Relaxed surfaces of Ga2Se5 (Pnnm)

Miller indices refer to the conventional cell with roughly a = 6.3 Å, b = 14.8 Å, c = 3.8 Å. A slab's termination, or an adsorbate's site, needn't be the most stable one. Unless it was free, the lattice is the bulk crystal's, which may come from another functional.

A (010) slab (8 Ga and 20 Se atoms), relaxed in r2SCAN with the first 14 atoms held:
28
Lattice="6.3331 0 0 0 7.5301 0 0 0 29.2238" pbc="T T F"
Ga 0.774 0 11.434
Ga 0.774 3.765 11.434
Se 4.634 0 11.555
Se 4.634 3.765 11.555
Se 1.608 0 13.641
Se 1.608 3.765 13.641
Se 0 1.883 14.612
Se 0 5.648 14.612
Se 4.725 0 15.583
Se 4.725 3.765 15.583
Se 1.699 0 17.669
Se 1.699 3.765 17.669
Ga 5.559 0 17.789
Ga 5.559 3.765 17.789
Se 3.358 0 7.365
Se 4.653 1.88 7.902
Se 4.653 5.65 7.902
Se 1.466 1.882 10.034
Se 1.466 5.648 10.034
Ga 3.943 1.887 10.151
Ga 3.943 5.643 10.151
Ga 2.391 1.878 19.072
Ga 2.391 5.652 19.072
Se 4.867 1.883 19.19
Se 4.867 5.647 19.19
Se 1.68 1.885 21.322
Se 1.68 5.645 21.322
Se 2.975 3.765 21.859

A (010) slab (4 Ga and 10 Se atoms), relaxed in r2SCAN with the first 5 atoms held:
14
Lattice="3.765 0 0 0 6.3331 0 0 0 28.2529" pbc="T T F"
Se 1.883 1.559 12.67
Se 0 3.167 13.641
Se 1.883 4.774 14.612
Se 1.883 1.468 16.698
Ga 1.883 3.94 16.819
Se 0 4.779 6.959
Se 0 1.672 9.079
Ga 0 5.483 9.134
Ga 1.883 2.416 10.42
Se 1.883 4.862 10.61
Ga 0 0.699 18.027
Se 0 4.6 18.278
Se 0 1.504 20.338
Se 1.883 0.223 20.978
